Relaxed structures: Im-3m Na(110) on I4/mmm TiAl3(112)

9 cells of Na(110) on 4 of TiAl3(112), with [1-12] along [11-1]; the film is strained by −0.7% and −1.4% in the plane and +1.1% along its normal. The learned potential PET-MAD placed the film on the substrate, for up to three pairs of terminations. DFT then relaxed up to 6 Å on each side of the interface, with the rest of the substrate held and the rest of the film rigid, and the same atoms of each slab alone.

The interface (Al72Na36Ti24), relaxed in r2SCAN+rVV10:
132
Lattice="10.1089 0 0 0 10.7922 0 0 0 38.4" pbc="T T F"
Al 2.72 0.004 7.598
Al 7.774 0.004 7.598
Al 2.72 5.4 7.598
Al 7.774 5.4 7.598
Al 0.319 1.389 7.651
Al 5.374 1.389 7.651
Ti 2.913 2.7 7.705
Ti 7.968 2.7 7.705
Al 0.317 4.015 7.653
Al 5.372 4.015 7.653
Al 0.319 6.785 7.651
Al 5.374 6.785 7.651
Ti 2.913 8.097 7.705
Ti 7.968 8.097 7.705
Al 0.317 9.411 7.653
Al 5.372 9.411 7.653
Ti 4.329 0.001 9.894
Ti 9.383 0.001 9.894
Al 1.809 1.349 9.923
Al 6.864 1.349 9.923
Al 1.81 4.047 9.923
Al 6.865 4.047 9.923
Ti 4.329 5.397 9.894
Ti 9.383 5.397 9.894
Al 1.809 6.745 9.923
Al 6.864 6.745 9.923
Al 1.81 9.443 9.923
Al 6.865 9.443 9.923
Al 4.361 2.699 9.958
Al 9.415 2.699 9.958
Al 4.361 8.095 9.958
Al 9.415 8.095 9.958
Al 0.734 0 12.204
Al 5.788 0 12.204
Al 3.261 1.349 12.204
Al 8.315 1.349 12.204
Ti 0.734 2.698 12.204
Ti 5.788 2.698 12.204
Al 3.261 4.047 12.204
Al 8.315 4.047 12.204
Al 0.734 5.396 12.204
Al 5.788 5.396 12.204
Al 3.261 6.745 12.204
Al 8.315 6.745 12.204
Ti 0.734 8.094 12.204
Ti 5.788 8.094 12.204
Al 3.261 9.443 12.204
Al 8.315 9.443 12.204
Ti 2.174 0 14.485
Ti 7.229 0 14.485
Al 4.701 1.349 14.485
Al 9.756 1.349 14.485
Al 2.174 2.698 14.485
Al 7.229 2.698 14.485
Al 4.701 4.047 14.485
Al 9.756 4.047 14.485
Ti 2.174 5.396 14.485
Ti 7.229 5.396 14.485
Al 4.701 6.745 14.485
Al 9.756 6.745 14.485
Al 2.174 8.094 14.485
Al 7.229 8.094 14.485
Al 4.701 9.443 14.485
Al 9.756 9.443 14.485
Al 3.623 5.399 16.727
Al 3.6 10.79 16.731
Al 8.657 -0.001 16.762
Al 6.14 1.347 16.771
Al 1.065 1.352 16.784
Ti 3.618 2.694 16.78
Ti 8.677 2.7 16.83
Al 1.069 4.044 16.765
Al 6.144 4.049 16.783
Al 8.652 5.398 16.763
Al 1.083 6.746 16.776
Al 6.139 6.751 16.803
Ti 3.625 8.099 16.817
Ti 8.673 8.092 16.832
Al 1.079 9.443 16.794
Al 6.132 9.438 16.783
Al 2.567 4.073 18.948
Ti 5.006 0.003 18.965
Ti 10.081 0.001 19.027
Al 2.558 1.329 18.991
Ti 5.015 5.391 18.995
Ti 10.107 5.392 18.997
Al 2.571 6.689 19.011
Al 7.584 1.307 19.067
Al 5.118 2.692 19.115
Al 7.603 4.08 19.091
Al 7.603 6.712 19.106
Al 2.563 9.487 19.055
Al 7.578 9.482 19.06
Al 0.115 8.08 19.207
Al 0.083 2.709 19.281
Al 5.079 8.1 19.263
Na 2.21 0.398 21.862
Na 2.057 4.102 21.873
Na 8.764 5.248 21.912
Na 2.078 7.689 21.863
Na 8.921 8.83 21.912
Na 5.649 10.023 21.93
Na 8.93 1.632 21.958
Na 5.564 2.892 21.978
Na 5.514 6.52 21.979
Na 7.196 0.496 24.946
Na 3.819 1.68 24.903
Na 0.466 2.882 24.92
Na 3.803 5.276 24.896
Na 0.441 6.468 24.888
Na 3.81 8.875 24.901
Na 0.467 10.076 24.894
Na 7.189 4.09 24.962
Na 7.195 7.7 24.963
Na 2.139 0.485 27.872
Na 8.878 1.684 27.872
Na 5.509 2.884 27.872
Na 2.139 4.083 27.872
Na 8.878 5.282 27.872
Na 5.509 6.481 27.872
Na 2.139 7.68 27.872
Na 8.878 8.879 27.872
Na 5.509 10.078 27.872
Na 7.194 0.489 30.861
Na 3.824 1.688 30.861
Na 0.455 2.888 30.861
Na 7.194 4.087 30.861
Na 3.824 5.286 30.861
Na 0.455 6.485 30.861
Na 7.194 7.684 30.861
Na 3.824 8.883 30.861
Na 0.455 10.082 30.861

The strained slab of Im-3m Na(110) alone (Na36), relaxed in r2SCAN+rVV10:
36
Lattice="10.1089 0 0 0 10.7922 0 0 0 22.4" pbc="T T F"
Na 2.152 0.496 6.715
Na 8.891 1.695 6.715
Na 5.522 2.894 6.715
Na 2.152 4.093 6.715
Na 8.891 5.292 6.715
Na 5.522 6.491 6.715
Na 2.152 7.691 6.715
Na 8.891 8.89 6.715
Na 5.522 10.089 6.715
Na 7.206 0.496 9.707
Na 3.837 1.695 9.707
Na 0.467 2.894 9.707
Na 7.206 4.093 9.707
Na 3.837 5.292 9.707
Na 0.467 6.491 9.707
Na 7.206 7.691 9.707
Na 3.837 8.89 9.707
Na 0.467 10.089 9.707
Na 2.153 0.49 12.696
Na 8.892 1.69 12.696
Na 5.523 2.889 12.696
Na 2.153 4.088 12.696
Na 8.892 5.287 12.696
Na 5.523 6.486 12.696
Na 2.153 7.685 12.696
Na 8.892 8.884 12.696
Na 5.523 10.083 12.696
Na 7.208 0.494 15.685
Na 3.838 1.694 15.685
Na 0.468 2.893 15.685
Na 7.208 4.092 15.685
Na 3.838 5.291 15.685
Na 0.468 6.49 15.685
Na 7.208 7.689 15.685
Na 3.838 8.888 15.685
Na 0.468 10.088 15.685
